Relaxed structures: Hf5Pt3

One point defect at a time was put into Hf5Pt3: Hf vacancy (5-fold site); Hf interstitial. The perfect cell has 32 atoms. Its lattice was held, and the atoms relaxed.

A neutral Hf vacancy (5-fold site) in Hf5Pt3 (P63/mcm), 32-atom cell, relaxed in r2SCAN:
{"group": "Amm2", "cell": {"a": 10.673, "b": 14.149, "c": 8.169}, "sites": [["Hf", "2a", 0, 0, 0.2443], ["Hf", "4c", 0.2484, 0, 0.7592], ["Hf", "4d", 0, 0.1219, 0.8813], ["Hf", "4e", 0.5, 0.1236, 0.8748], ["Hf", "8f", 0.1262, 0.1708, 0.5041], ["Hf", "8f", 0.258, 0.1199, 0.1235], ["Hf", "8f", 0.3743, 0.1594, 0.4907], ["Pt", "2a", 0, 0, 0.6104], ["Pt", "2b", 0.5, 0, 0.6148], ["Pt", "4c", 0.2343, 0, 0.3968], ["Pt", "4d", 0, 0.1989, 0.2031], ["Pt", "4e", 0.5, 0.2034, 0.1901], ["Pt", "8f", 0.2516, 0.1984, 0.8005]]}

A neutral Hf vacancy (5-fold site) in Hf5Pt3 (P63/mcm), 32-atom cell, relaxed in PBEsol:
{"group": "Amm2", "cell": {"a": 10.6, "b": 14.058, "c": 8.116}, "sites": [["Hf", "2b", 0.5, 0, 0.2425], ["Hf", "4c", 0.2515, 0, 0.7594], ["Hf", "4d", 0, 0.1232, 0.8754], ["Hf", "4e", 0.5, 0.1218, 0.8816], ["Hf", "8f", 0.1256, 0.16, 0.4911], ["Hf", "8f", 0.242, 0.1197, 0.1234], ["Hf", "8f", 0.3741, 0.1704, 0.5036], ["Pt", "2a", 0, 0, 0.6142], ["Pt", "2b", 0.5, 0, 0.6087], ["Pt", "4c", 0.2652, 0, 0.3976], ["Pt", "4d", 0, 0.204, 0.1914], ["Pt", "4e", 0.5, 0.1992, 0.2031], ["Pt", "8f", 0.249, 0.1987, 0.8]]}

A neutral Hf interstitial in Hf5Pt3 (P63/mcm), 32-atom cell, relaxed in r2SCAN (doubtful: the result may have an error that comes from the set-up or the analysis):
{"group": "P-62m", "cell": {"a": 8.169, "c": 10.673}, "sites": [["Hf", "1a", 0, 0, 0], ["Hf", "3f", 0, 0.689, 0], ["Hf", "3g", 0, 0.7566, 0.5], ["Hf", "4h", "1/3", "2/3", 0.13], ["Hf", "4h", "1/3", "2/3", 0.3764], ["Hf", "6i", 0, 0.2306, 0.2415], ["Pt", "3f", 0, 0.3669, 0], ["Pt", "3g", 0, 0.3954, 0.5], ["Pt", "6i", 0, 0.5928, 0.2605]]}

A neutral Hf interstitial in Hf5Pt3 (P63/mcm), 32-atom cell, relaxed in PBEsol (doubtful: the result may have an error that comes from the set-up or the analysis):
{"group": "P-62m", "cell": {"a": 8.116, "c": 10.6}, "sites": [["Hf", "1a", 0, 0, 0], ["Hf", "3f", 0, 0.6878, 0], ["Hf", "3g", 0, 0.7574, 0.5], ["Hf", "4h", "1/3", "2/3", 0.1291], ["Hf", "4h", "1/3", "2/3", 0.3761], ["Hf", "6i", 0, 0.23, 0.2416], ["Pt", "3f", 0, 0.3647, 0], ["Pt", "3g", 0, 0.3968, 0.5], ["Pt", "6i", 0, 0.5922, 0.2611]]}
